Relaxed point defects in Sr4Ti3O10 (I4/mmm)

Each is one defect in a periodic cell, named by the atoms that it adds and removes. Nearby atoms may have rearranged, and its site needn't be the most stable one. Unless it was free, the lattice is the bulk crystal's, which may come from another functional.

P in place of one O atom (O49PSr20Ti15, charge +2, atomic moments summing to 0.5 μB), loosely relaxed in r2SCAN:
85
Lattice="7.8094 3.9047 0 3.9047 -7.8094 0 1.9524 1.9524 -14.0727" pbc="T T T"
O 11.717 -1.957 -14.056
O 7.812 -1.957 -14.045
O 5.867 -0.02 -13.958
O 7.808 1.951 -14.045
O 9.756 3.925 -13.934
O 5.889 -5.561 -12.179
Sr 7.879 -3.871 -12.217
Sr 3.964 -0.074 -12.227
Sr 7.817 -0.005 -12.199
Sr 11.661 0.021 -12.241
Sr 7.733 3.844 -12.238
O 5.847 -2.201 -12.054
O 9.75 -1.932 -12.107
O 9.776 1.877 -12.116
O 5.839 1.989 -12.109
Ti 5.853 -6.006 -10.442
O 11.741 -1.961 -10.25
O 5.866 -0.04 -10.264
O 9.778 3.877 -10.334
O 9.804 -3.907 -10.167
O 3.921 -2.064 -10.156
O 7.788 -2.064 -10.153
Ti 9.795 -1.931 -10.193
O 9.686 -0.013 -10.157
O 3.886 1.916 -10.193
O 7.799 1.943 -10.202
Ti 9.723 1.915 -10.229
Ti 5.823 1.996 -10.182
Ti 5.863 -1.865 -10.1
O 5.865 -4.278 -9.373
Sr 3.947 -0.05 -8.391
Sr 7.767 0.042 -8.367
Sr 7.798 3.837 -8.405
Sr 3.583 -3.716 -8.278
Sr 8.13 -3.7 -8.276
O 9.828 -1.899 -8.188
O 5.861 -1.79 -8.172
O 5.872 1.931 -8.21
O 9.719 2.055 -8.203
P 5.873 -5.364 -8.121
O 3.856 0.046 -5.886
O 7.843 -0.019 -5.89
O 7.821 3.971 -5.884
O 3.812 -3.857 -5.833
O 7.92 -3.823 -5.831
Sr 5.865 -1.984 -5.71
Sr 9.809 -1.911 -5.663
Sr 5.813 1.945 -5.705
Sr 9.744 2.009 -5.685
Sr 5.846 -5.862 -5.394
Ti 7.81 0.01 -3.979
O 7.783 1.965 -3.97
Ti 7.791 3.888 -3.957
Ti 3.887 -3.872 -3.916
O 5.865 -3.872 -3.902
Ti 7.836 -3.868 -3.931
O 9.777 -3.882 -3.856
O 3.905 -1.923 -3.916
Ti 3.919 -0.011 -3.947
O 5.854 0.004 -3.933
O 3.92 1.971 -3.862
O 3.897 -5.835 -3.817
O 7.811 -1.921 -3.841
O 1.948 -0.008 -3.842
O 9.748 0.028 -3.84
Sr 1.962 -1.959 -1.951
Sr 9.757 -1.928 -1.952
Sr 5.832 1.936 -1.957
O 7.799 3.799 -1.957
Sr 5.88 -5.852 -1.92
O 7.806 -3.899 -1.934
O 3.924 -3.796 -1.936
Sr 5.861 -1.952 -1.937
O 3.934 -0.037 -1.933
O 7.777 0.097 -1.933
O 3.907 -5.854 -0.173
Ti 7.8 0.013 -0.052
Ti 7.812 3.895 -0.11
O 7.8 -5.859 -0.003
O 1.956 -3.896 0
Ti 3.92 -3.945 -0.024
Ti 7.823 -3.898 -0.044
O 7.813 -1.942 -0.032
O 1.953 -0.019 -0.022
Ti 3.899 -0.031 -0.029

Ga in place of one Ti atom (GaO50Sr20Ti14, charge -1), loosely relaxed in r2SCAN:
85
Lattice="7.8094 3.9047 0 3.9047 -7.8094 0 1.9524 1.9524 -14.0727" pbc="T T T"
Ti 5.863 -1.964 -14.059
Ti 9.767 -1.966 -14.057
Ti 5.866 1.94 -14.058
Ti 9.77 1.938 -14.055
Ti 1.96 1.94 -14.025
O 5.852 -5.847 -12.133
Sr 7.805 -3.918 -12.107
O 5.853 -1.936 -12.131
O 9.748 -1.939 -12.133
Sr 3.902 -0.004 -12.104
Sr 7.812 -0.009 -12.109
Sr 11.725 -0.013 -12.103
O 9.759 1.925 -12.133
O 5.879 1.953 -12.133
Sr 7.82 3.902 -12.107
O 5.861 -3.887 -10.17
O 9.763 -3.904 -10.171
O 3.906 -1.954 -10.163
O 7.812 -1.949 -10.168
O 11.695 -1.948 -10.175
O 5.861 -0.002 -10.163
O 9.759 0.002 -10.156
O 3.924 1.945 -10.182
O 7.808 1.947 -10.161
O 9.758 3.883 -10.184
Ga 5.857 -5.86 -10.13
Ti 5.864 -1.983 -10.105
Ti 9.79 -1.953 -10.106
Ti 5.829 1.944 -10.111
Ti 9.755 1.975 -10.106
Sr 3.932 -3.933 -8.381
Sr 7.789 -3.941 -8.379
Sr 3.872 0.024 -8.379
Sr 7.811 -0.006 -8.376
Sr 7.835 3.934 -8.376
O 9.752 -1.955 -8.169
O 5.861 -1.942 -8.169
O 9.759 1.95 -8.167
O 5.867 1.954 -8.173
O 5.859 -5.862 -8.148
O 3.901 -3.899 -5.896
O 7.812 -3.891 -5.897
O 3.914 -0.009 -5.898
O 7.806 -0.004 -5.896
O 7.803 3.908 -5.894
Sr 5.857 -5.865 -5.714
Sr 5.859 -1.951 -5.699
Sr 9.756 -1.966 -5.699
Sr 9.768 1.949 -5.697
Sr 5.864 1.957 -5.7
O 3.901 -5.853 -3.911
Ti 3.908 -3.91 -3.94
O 5.854 -3.902 -3.917
Ti 7.812 -3.914 -3.935
O 9.76 -3.905 -3.906
O 7.807 -1.952 -3.904
O 3.905 -1.949 -3.908
O 1.952 0 -3.917
Ti 3.908 -0.005 -3.939
O 5.858 0 -3.911
Ti 7.815 -0.006 -3.929
O 9.761 0.001 -3.92
O 3.904 1.952 -3.929
O 7.808 1.953 -3.922
Ti 7.813 3.899 -3.923
O 3.899 -3.897 -1.964
O 7.8 -3.918 -1.968
O 3.902 0.015 -1.967
O 7.817 0.016 -1.968
O 7.813 3.901 -1.962
Sr 5.86 -5.867 -1.918
Sr 1.957 -1.959 -1.918
Sr 5.861 -1.963 -1.921
Sr 9.769 -1.963 -1.918
Sr 5.863 1.945 -1.917
O 3.897 -5.851 -0.015
O 7.804 -5.853 0
O 5.849 -3.901 -0.012
O 9.755 -3.903 -0.016
O 7.803 -1.952 -0.032
O 3.897 -1.944 -0.017
O 1.953 0.006 -0.006
O 5.858 0.005 -0.022
O 9.757 0.003 -0.008
O 7.805 1.954 -0.001

Ga in place of one Ti atom (GaO50Sr20Ti14, charge +1), loosely relaxed in r2SCAN:
85
Lattice="7.8094 3.9047 0 3.9047 -7.8094 0 1.9524 1.9524 -14.0727" pbc="T T T"
O 3.9 -1.926 -14.065
Ti 5.846 1.946 -14.065
Ti 9.748 1.999 -14.069
O 5.871 3.907 -14.058
O 11.771 -1.926 -13.951
O 3.852 1.975 -13.914
O 9.755 3.974 -13.826
Sr 7.943 -3.81 -12.177
Sr 11.58 0.071 -12.178
O 5.874 -1.982 -12.141
O 9.757 -1.908 -12.127
Sr 3.95 -0.031 -12.142
Sr 7.815 0.009 -12.149
O 9.699 1.837 -12.146
O 5.903 1.914 -12.109
Sr 7.76 3.853 -12.121
O 5.865 -4.925 -11.565
O 5.865 -4.017 -10.314
O 9.758 3.864 -10.344
O 9.737 -3.936 -10.176
O 3.912 -1.976 -10.213
O 7.808 -1.979 -10.18
Ti 5.873 -1.901 -10.189
Ti 9.802 -1.953 -10.099
O 11.699 -2.033 -10.103
O 5.883 -0.052 -10.126
O 9.774 -0.017 -10.121
O 3.924 1.849 -10.116
O 7.811 1.915 -10.144
Ti 9.745 1.947 -10.15
Ti 5.806 1.961 -10.11
Ga 5.857 -6.032 -9.944
Sr 3.922 -3.946 -8.383
Sr 7.802 -3.926 -8.37
Sr 3.892 -0.045 -8.364
Sr 7.829 -0.007 -8.378
Sr 7.791 3.859 -8.367
O 5.836 -2.196 -8.262
O 9.704 -1.984 -8.168
O 5.899 1.939 -8.168
O 9.788 1.987 -8.198
O 5.878 -5.928 -8.086
O 3.906 -3.917 -5.884
O 7.815 -3.877 -5.873
O 7.769 -0.056 -5.893
O 3.957 -0.035 -5.893
O 7.781 3.937 -5.923
Sr 5.867 -5.851 -5.699
Sr 5.871 -1.982 -5.719
Sr 9.741 -1.947 -5.707
Sr 5.828 1.921 -5.714
Sr 9.79 1.925 -5.719
Ti 7.807 3.892 -4.056
O 1.942 -0.014 -3.961
Ti 3.899 -0.019 -3.958
Ti 7.8 0.008 -3.957
O 7.801 1.953 -4.004
O 3.911 -5.873 -3.866
Ti 3.91 -3.921 -3.948
O 5.865 -3.906 -3.886
Ti 7.829 -3.903 -3.941
O 9.775 -3.901 -3.913
O 3.905 -1.959 -3.917
O 5.846 -0.005 -3.853
O 9.754 -0.005 -3.918
O 3.905 1.945 -3.919
O 7.803 -1.944 -3.842
Sr 5.899 -5.82 -1.957
O 3.885 -3.87 -1.966
Sr 1.997 -1.98 -1.974
Sr 9.731 -1.902 -1.962
Sr 5.811 1.923 -1.963
O 7.833 3.765 -1.965
O 7.88 -3.946 -1.944
Sr 5.851 -1.949 -1.931
O 3.808 0.003 -1.941
O 7.833 0.14 -1.941
Ti 11.719 -3.883 -0.19
O 3.906 -5.863 -0.122
O 7.817 -1.935 -0.092
O 5.844 0.022 -0.06
Ti 3.91 -3.915 -0.024
O 5.872 -3.897 -0.036
Ti 7.83 -3.88 0
O 3.904 -1.951 -0.007

Ga in place of one Ti atom (GaO50Sr20Ti14, charge +3), loosely relaxed in r2SCAN:
85
Lattice="7.8094 3.9047 0 3.9047 -7.8094 0 1.9524 1.9524 -14.0727" pbc="T T T"
O 7.786 -2.066 -14.057
O 5.847 3.871 -14.051
Ti 5.869 -1.867 -14.023
O 11.744 1.838 -14.035
O 9.796 3.843 -13.967
O 5.863 -4.196 -13.532
O 5.872 -5.277 -12.425
Sr 7.779 3.889 -12.159
Sr 7.917 -3.836 -12.088
O 5.862 -1.885 -12.084
O 9.767 -1.918 -12.132
Sr 3.927 0.012 -12.131
Sr 7.808 0.025 -12.125
Sr 11.608 0.044 -12.099
O 5.865 1.917 -12.145
O 9.738 1.875 -12.12
O 9.755 4.001 -10.368
O 9.777 -3.876 -10.199
O 3.899 -1.907 -10.188
O 7.822 -1.925 -10.161
O 11.747 -1.897 -10.226
O 3.872 1.997 -10.237
O 7.801 1.994 -10.176
Ti 9.748 2.011 -10.156
Ti 5.863 -1.927 -10.093
Ti 9.782 -1.915 -10.122
O 5.858 0.038 -10.147
O 9.756 0.035 -10.123
Ti 5.845 1.967 -10.129
Ti 5.857 -5.791 -9.991
O 5.856 -3.865 -10.049
Sr 7.862 -3.852 -8.362
Sr 3.859 -3.826 -8.355
Sr 3.929 0.001 -8.361
Sr 7.8 0.034 -8.375
Sr 7.784 3.905 -8.373
O 5.856 -5.923 -8.177
O 9.801 -1.952 -8.198
O 5.854 -1.876 -8.17
O 5.816 1.995 -8.208
O 9.771 2.072 -8.226
O 3.895 -3.859 -5.875
O 7.766 -3.918 -5.892
O 3.923 -0.063 -5.877
O 7.847 -0.011 -5.888
O 7.8 3.843 -5.901
Sr 5.866 -5.879 -5.694
Sr 5.848 -1.966 -5.697
Sr 9.763 -1.962 -5.71
Sr 5.859 1.934 -5.717
Sr 9.761 1.952 -5.715
O 3.905 -5.879 -4.006
Ti 3.903 -3.945 -3.967
Ti 7.809 -3.921 -3.973
Ti 3.906 -0.033 -3.962
Ti 7.811 -0.007 -3.976
Ti 7.805 3.887 -3.973
O 5.843 -3.936 -3.878
O 9.745 -3.932 -3.926
O 7.813 -1.976 -3.897
O 1.961 -0.029 -3.921
O 5.871 -0.026 -3.906
O 9.769 -0.024 -3.868
O 3.902 1.923 -3.926
O 7.81 1.931 -3.894
O 3.905 -1.995 -3.807
Sr 5.879 -5.882 -1.974
O 7.773 -3.952 -1.962
Sr 1.967 -1.992 -1.978
Sr 5.873 -1.964 -1.957
Sr 9.731 -1.989 -1.979
O 3.943 0.01 -1.959
Sr 5.822 1.916 -1.985
O 7.807 3.979 -2.014
O 3.892 -4.154 -1.857
O 7.826 -0.003 -1.939
Ga 7.81 3.722 -0.186
O 9.749 -3.994 -0.078
O 3.931 -2.011 -0.062
O 1.97 -0.1 -0.084
Ti 7.856 -3.9 -0.025
O 7.78 -1.991 -0.037
Ti 3.847 0.04 -0.025
O 5.858 -0.032 -0.013
Ti 7.783 -0.01 -0.02

Ga in place of one Ti atom (GaO50Sr20Ti14, charge +2, atomic moments summing to 0.9 μB), loosely relaxed in r2SCAN:
85
Lattice="7.8094 3.9047 0 3.9047 -7.8094 0 1.9524 1.9524 -14.0727" pbc="T T T"
O 7.797 -2.035 -14.056
Ti 5.871 -1.88 -14.025
O 11.735 1.874 -14.035
O 5.837 3.872 -14.049
O 9.779 3.858 -13.935
O 5.869 -4.129 -13.659
O 5.872 -5.155 -12.483
Sr 7.767 3.881 -12.168
Sr 7.922 -3.825 -12.101
O 5.867 -1.91 -12.079
O 9.767 -1.908 -12.125
Sr 3.937 0.005 -12.14
Sr 7.81 0.027 -12.135
Sr 11.607 0.053 -12.114
O 5.862 1.912 -12.141
O 9.733 1.875 -12.109
O 9.753 4.001 -10.366
O 9.778 -3.877 -10.199
O 3.901 -1.909 -10.183
O 7.824 -1.926 -10.154
O 11.757 -1.897 -10.236
O 3.862 1.999 -10.246
O 7.798 1.994 -10.166
Ti 9.748 2.007 -10.159
Ti 5.863 -1.93 -10.093
Ti 9.784 -1.912 -10.132
O 5.856 0.034 -10.143
O 9.758 0.036 -10.116
Ti 5.843 1.964 -10.14
Ti 5.858 -5.797 -9.966
O 5.858 -3.872 -10.023
Sr 3.846 -3.825 -8.357
Sr 7.87 -3.849 -8.359
Sr 3.93 -0.005 -8.361
Sr 7.806 0.031 -8.379
Sr 7.785 3.902 -8.372
O 5.856 -5.935 -8.157
O 9.811 -1.962 -8.195
O 5.852 -1.877 -8.161
O 5.809 1.996 -8.206
O 9.77 2.075 -8.216
O 3.894 -3.863 -5.878
O 7.766 -3.909 -5.895
O 3.925 -0.072 -5.878
O 7.849 -0.016 -5.894
O 7.8 3.848 -5.906
Sr 5.872 -5.881 -5.68
Sr 5.85 -1.968 -5.688
Sr 9.759 -1.96 -5.706
Sr 5.852 1.937 -5.711
Sr 9.761 1.954 -5.712
O 3.905 -5.879 -4.004
Ti 3.903 -3.942 -3.965
Ti 7.808 -3.918 -3.964
Ti 7.811 -0.005 -3.974
Ti 7.803 3.886 -3.967
O 5.842 -3.937 -3.879
O 9.744 -3.929 -3.931
O 7.813 -1.971 -3.887
O 1.963 -0.029 -3.925
Ti 3.906 -0.029 -3.949
O 5.874 -0.024 -3.913
O 9.77 -0.024 -3.864
O 3.904 1.924 -3.93
O 7.811 1.93 -3.911
O 3.905 -1.998 -3.8
Sr 5.879 -5.888 -1.96
O 7.772 -3.953 -1.964
Sr 1.965 -1.983 -1.97
Sr 9.734 -1.989 -1.964
O 3.949 0.014 -1.963
Sr 5.818 1.921 -1.977
O 7.801 3.955 -2.02
O 3.894 -4.161 -1.857
Sr 5.874 -1.954 -1.946
O 7.824 0.024 -1.937
Ga 7.809 3.734 -0.184
O 9.748 -3.989 -0.071
O 3.934 -2.015 -0.06
O 1.97 -0.109 -0.085
Ti 7.861 -3.895 -0.025
O 7.794 -1.979 -0.043
Ti 3.844 0.035 -0.024
O 5.856 -0.031 -0.008
Ti 7.779 0.001 -0.019

Sb in place of one Ti atom (O50SbSr20Ti14, charge +1), loosely relaxed in r2SCAN:
85
Lattice="7.8094 3.9047 0 3.9047 -7.8094 0 1.9524 1.9524 -14.0727" pbc="T T T"
O 11.719 -1.937 -14.069
O 9.75 3.906 -14.068
O 5.866 -5.852 -12.125
Sr 7.832 -3.88 -12.101
O 5.86 -1.957 -12.124
O 9.76 -1.952 -12.124
Sr 3.932 -0.021 -12.104
Sr 7.812 0 -12.121
Sr 11.692 0.019 -12.105
O 9.766 1.946 -12.124
O 5.857 1.951 -12.125
Sr 7.792 3.878 -12.105
O 5.862 -3.908 -10.155
O 9.766 -3.905 -10.175
O 3.908 -1.953 -10.175
O 7.813 -1.954 -10.168
O 11.721 -1.954 -10.161
O 5.859 -0.001 -10.169
O 9.768 -0.001 -10.166
O 3.905 1.952 -10.154
O 7.812 1.955 -10.17
O 9.765 3.907 -10.161
Ti 5.862 -5.857 -10.083
Ti 5.865 -1.958 -10.121
Ti 9.772 -1.947 -10.125
Ti 5.854 1.946 -10.124
Ti 9.762 1.958 -10.125
Sr 3.901 -3.896 -8.368
Sr 7.824 -3.89 -8.367
Sr 3.917 -0.015 -8.368
Sr 7.811 0.001 -8.373
Sr 7.804 3.893 -8.374
O 5.859 -5.86 -8.179
O 9.763 -1.958 -8.185
O 5.855 -1.945 -8.182
O 9.769 1.946 -8.184
O 5.866 1.957 -8.184
O 3.899 -3.902 -5.891
O 7.801 -3.914 -5.892
O 3.905 0.002 -5.892
O 7.815 -0.012 -5.893
O 7.809 3.904 -5.899
Sr 5.865 -5.852 -5.703
Sr 5.858 -1.955 -5.702
Sr 9.752 -1.942 -5.708
Sr 5.845 1.934 -5.708
Sr 9.767 1.941 -5.707
Ti 7.816 -3.902 -3.952
Ti 3.898 -0.01 -3.952
Ti 7.803 0.003 -3.954
Ti 7.809 3.901 -3.996
O 3.903 -5.864 -3.913
Ti 3.908 -3.915 -3.95
O 5.856 -3.911 -3.907
O 9.763 -3.908 -3.921
O 3.9 -1.955 -3.908
O 7.81 -1.954 -3.906
O 1.948 -0.001 -3.911
O 5.855 -0.001 -3.908
O 9.76 -0.003 -3.9
O 3.902 1.95 -3.901
O 7.806 1.953 -3.921
Sr 5.879 -5.831 -1.972
O 3.904 -3.902 -1.951
O 7.812 -3.909 -1.95
Sr 1.976 -1.979 -1.972
Sr 5.86 -1.957 -1.955
Sr 9.734 -1.933 -1.971
O 3.908 -0.004 -1.951
O 7.808 0.001 -1.95
Sr 5.839 1.922 -1.974
O 7.802 3.896 -1.952
O 3.921 -5.864 -0.01
O 1.954 -3.906 -0.001
Ti 3.899 -3.873 -0.001
O 5.87 -3.902 -0.002
Ti 7.778 -3.917 -0.001
O 3.908 -1.966 -0.001
O 7.81 -1.942 -0.003
O 1.949 -0.022 -0.011
Ti 3.939 0.009 0
O 5.847 -0.007 0
Ti 7.817 -0.036 -0.001
O 3.904 1.95 -0.002
Sb 7.81 3.902 0

Sb in place of one Ti atom (O50SbSr20Ti14, charge -1), loosely relaxed in r2SCAN:
85
Lattice="7.8094 3.9047 0 3.9047 -7.8094 0 1.9524 1.9524 -14.0727" pbc="T T T"
Ti 9.761 1.997 -14.067
Sb 5.836 -5.781 -14.018
O 7.814 -1.914 -14.015
O 5.962 0.045 -14.023
O 9.79 0.036 -14.001
O 7.826 1.977 -14.045
Sr 7.888 -3.846 -12.105
O 5.808 -2.032 -12.137
O 9.823 -2.007 -12.118
Sr 3.957 -0.025 -12.121
Sr 7.815 0.026 -12.142
Sr 11.627 0.072 -12.095
O 5.848 2.009 -12.097
O 9.804 2.023 -12.09
Sr 7.786 3.854 -12.111
O 1.963 1.487 -11.843
O 5.872 -3.937 -10.21
Ti 5.864 -1.981 -10.152
O 7.809 -1.976 -10.217
O 5.868 -0.019 -10.206
O 9.768 -0.03 -10.221
O 7.821 1.942 -10.17
Ti 5.859 -5.87 -10.063
O 9.767 -3.914 -10.132
O 3.914 -1.984 -10.137
O 11.704 -1.956 -10.075
Ti 9.782 -1.942 -10.114
O 3.931 1.949 -10.086
Ti 5.854 1.949 -10.123
Ti 9.76 1.977 -10.054
O 9.771 3.824 -9.855
Sr 7.804 -3.906 -8.357
Sr 7.815 -0.012 -8.376
Sr 3.913 -3.914 -8.347
Sr 3.962 0.016 -8.348
Sr 7.776 3.907 -8.325
O 5.886 -1.977 -8.201
O 9.705 -1.95 -8.173
O 5.916 1.921 -8.166
O 5.868 -5.825 -8.087
O 9.755 1.755 -8.13
O 3.862 -3.91 -5.914
O 7.845 -3.897 -5.905
O 7.807 -0.005 -5.909
O 3.932 0.081 -5.923
O 7.777 3.937 -5.872
Sr 5.852 -5.836 -5.687
Sr 5.869 -1.943 -5.721
Sr 9.763 -1.924 -5.693
Sr 9.743 1.939 -5.696
Sr 5.848 1.977 -5.696
O 5.847 -3.881 -3.991
O 3.899 -1.9 -4.04
O 7.807 -1.937 -3.952
Ti 3.904 0.009 -3.969
Ti 7.801 0.02 -3.952
O 3.895 -5.827 -3.857
Ti 3.909 -3.869 -3.932
Ti 7.805 -3.881 -3.943
O 9.757 -3.879 -3.865
O 1.958 0.028 -3.939
O 5.862 0.016 -3.939
O 9.753 0.021 -3.909
O 3.91 1.982 -3.9
O 7.8 1.958 -3.931
Ti 7.807 3.931 -3.917
Sr 5.9 -5.805 -1.998
O 7.675 -3.838 -1.99
O 3.932 -3.643 -2.042
Sr 1.954 -1.934 -1.957
Sr 9.697 -1.909 -1.968
O 3.949 -0.004 -1.989
O 7.796 -0.046 -1.971
Sr 5.841 1.944 -1.952
O 7.868 3.857 -1.989
Sr 5.853 -1.912 -1.933
O 3.929 -5.633 -0.451
O 9.646 -3.967 -0.222
O 2.04 -0.144 -0.059
O 7.748 1.944 -0.094
O 7.744 -5.851 -0.036
Ti 7.78 -3.876 -0.002
O 1.949 -3.802 -0.023
Ti 3.906 -3.846 -0.014
Ti 3.918 0.017 -0.012

In in place of one Ti atom (InO50Sr20Ti14, charge -1), relaxed in r2SCAN:
85
Lattice="7.8094 3.9047 0 3.9047 -7.8094 0 1.9524 1.9524 -14.0727" pbc="T T T"
Ti 5.858 -1.951 -14.067
Ti 9.763 -1.95 -14.068
Ti 5.857 1.952 -14.068
Ti 9.761 1.954 -14.068
O 5.858 -5.863 -12.219
Sr 7.816 -3.89 -12.139
O 9.722 -1.966 -12.146
O 5.847 -1.908 -12.147
Sr 3.918 -0.005 -12.135
Sr 7.811 0.002 -12.131
Sr 11.703 0.008 -12.135
O 9.776 1.918 -12.145
O 5.897 1.966 -12.146
Sr 7.805 3.896 -12.138
O 9.76 -3.905 -10.166
O 5.876 -3.787 -10.177
O 3.907 -1.95 -10.168
O 7.796 -1.929 -10.175
O 11.599 -1.934 -10.173
O 5.883 0.016 -10.173
O 9.744 -0.015 -10.173
O 4.023 1.93 -10.167
O 7.828 1.932 -10.176
O 9.747 3.79 -10.162
In 5.858 -5.855 -10.103
Ti 9.737 -1.958 -10.109
Ti 5.855 -1.924 -10.11
Ti 9.768 1.929 -10.108
Ti 5.886 1.961 -10.111
Sr 3.913 -3.908 -8.362
Sr 7.799 -3.905 -8.361
Sr 3.906 0.003 -8.364
Sr 7.81 0.003 -8.366
Sr 7.817 3.907 -8.363
O 9.707 -1.967 -8.155
O 5.845 -1.893 -8.156
O 9.776 1.89 -8.154
O 5.916 1.971 -8.155
O 5.857 -5.849 -7.986
O 3.883 -3.884 -5.891
O 7.827 -3.889 -5.891
O 3.924 -0.015 -5.891
O 7.81 -0.005 -5.89
O 7.791 3.887 -5.893
Sr 9.753 -1.953 -5.689
Sr 5.854 -1.95 -5.692
Sr 9.764 1.945 -5.689
Sr 5.863 1.952 -5.689
Sr 5.856 -5.854 -5.646
O 3.895 -5.857 -3.915
Ti 3.899 -3.904 -3.935
O 5.853 -3.898 -3.915
Ti 7.809 -3.904 -3.935
O 9.758 -3.906 -3.901
O 3.902 -1.95 -3.904
O 7.81 -1.954 -3.91
O 1.952 -0.008 -3.914
Ti 3.905 -0.004 -3.935
O 5.859 -0.005 -3.91
Ti 7.807 -0.002 -3.933
O 9.758 0.002 -3.911
O 7.804 1.948 -3.908
O 3.91 1.952 -3.918
Ti 7.804 3.9 -3.939
O 3.896 -3.895 -1.973
O 7.792 -3.911 -1.972
O 3.918 0.011 -1.972
O 7.816 -0.015 -1.971
O 7.812 3.906 -1.982
Sr 5.86 -5.853 -1.927
Sr 1.955 -1.954 -1.929
Sr 5.857 -1.954 -1.925
Sr 9.758 -1.949 -1.929
Sr 5.854 1.948 -1.929
O 3.902 -5.848 -0.035
O 5.848 -3.908 -0.03
O 9.753 -3.908 -0.038
O 7.812 -1.96 -0.026
O 3.902 -1.943 -0.032
Ti 0.001 0.001 -0.011
O 1.962 0.006 -0.037
O 5.866 0.004 -0.028
O 9.762 0 -0.02
O 7.814 1.944 -0.04
O 3.905 1.953 -0.022

In in place of one Ti atom (InO50Sr20Ti14, charge +1), loosely relaxed in r2SCAN:
85
Lattice="7.8094 3.9047 0 3.9047 -7.8094 0 1.9524 1.9524 -14.0727" pbc="T T T"
O 7.713 -2.269 -14.06
O 9.569 -0.071 -14.056
O 5.944 3.89 -14.062
O 5.86 -4.468 -12.763
O 5.828 -5.825 -12.05
Sr 8.031 -3.852 -12.053
O 9.764 -1.944 -12.104
O 5.841 -1.836 -12.123
Sr 3.923 0.016 -12.115
Sr 7.793 0.031 -12.107
Sr 11.491 0.036 -12.066
O 5.879 1.914 -12.131
O 9.765 1.942 -12.128
Sr 7.793 3.892 -12.137
O 9.755 3.977 -10.271
O 9.794 -3.889 -10.161
Ti 5.866 -1.952 -10.157
O 3.897 -1.923 -10.176
O 7.807 -1.946 -10.171
O 7.815 1.981 -10.175
O 5.854 -3.89 -10.085
Ti 9.78 -1.928 -10.106
O 11.709 -1.904 -10.088
O 5.862 0.025 -10.145
O 9.735 0.031 -10.128
Ti 5.855 1.946 -10.104
O 3.91 1.984 -10.126
Ti 9.748 2 -10.144
Ti 5.857 -5.81 -9.98
Sr 7.84 -3.851 -8.37
Sr 3.873 -3.819 -8.37
Sr 3.933 -0.019 -8.372
Sr 7.796 0.007 -8.38
Sr 7.797 3.89 -8.381
O 5.853 -1.904 -8.188
O 9.715 -1.949 -8.171
O 5.883 1.967 -8.18
O 9.774 2.051 -8.21
O 5.864 -5.894 -8.124
O 7.789 -3.919 -5.927
O 3.874 -3.756 -5.93
O 3.935 -0.024 -5.904
O 7.836 0.073 -5.902
O 7.788 3.818 -5.947
Sr 5.904 -5.864 -5.708
Sr 5.838 -1.948 -5.724
Sr 9.729 -1.931 -5.735
Sr 5.864 1.95 -5.72
Sr 9.759 1.961 -5.728
O 3.896 -5.823 -4.173
Ti 3.908 -3.934 -4.004
O 5.841 -3.905 -3.961
Ti 7.812 -3.899 -4
O 9.741 -3.904 -3.952
O 7.806 -1.949 -3.978
O 1.962 -0.009 -3.964
Ti 3.905 -0.023 -3.969
Ti 7.807 0.016 -3.973
Ti 7.806 3.914 -4.025
O 5.873 0.01 -3.941
O 9.76 0.021 -3.916
O 3.906 1.956 -3.934
O 3.912 -1.952 -3.839
O 7.801 1.977 -3.808
O 11.72 -3.519 -2.144
Sr 5.932 -5.824 -2.044
O 7.721 -3.899 -1.988
Sr 2.008 -1.999 -2.015
Sr 5.868 -1.938 -2.002
Sr 9.678 -1.944 -2.046
O 7.818 -0.104 -1.975
O 3.972 0.039 -1.985
Sr 5.8 1.904 -1.999
O 3.896 -4.102 -1.942
In 7.812 3.834 -0.189
O 9.656 -3.875 -0.087
O 3.936 -1.998 -0.115
O 2.065 0.007 -0.062
O 7.978 1.803 -0.081
Ti 7.787 -3.9 -0.039
Ti 3.905 -3.793 -0.002
O 9.834 -0.329 -0.004
Ti 7.792 -0.055 -0.034
O 5.89 0.009 -0.009
Ti 3.914 0.072 -0.026
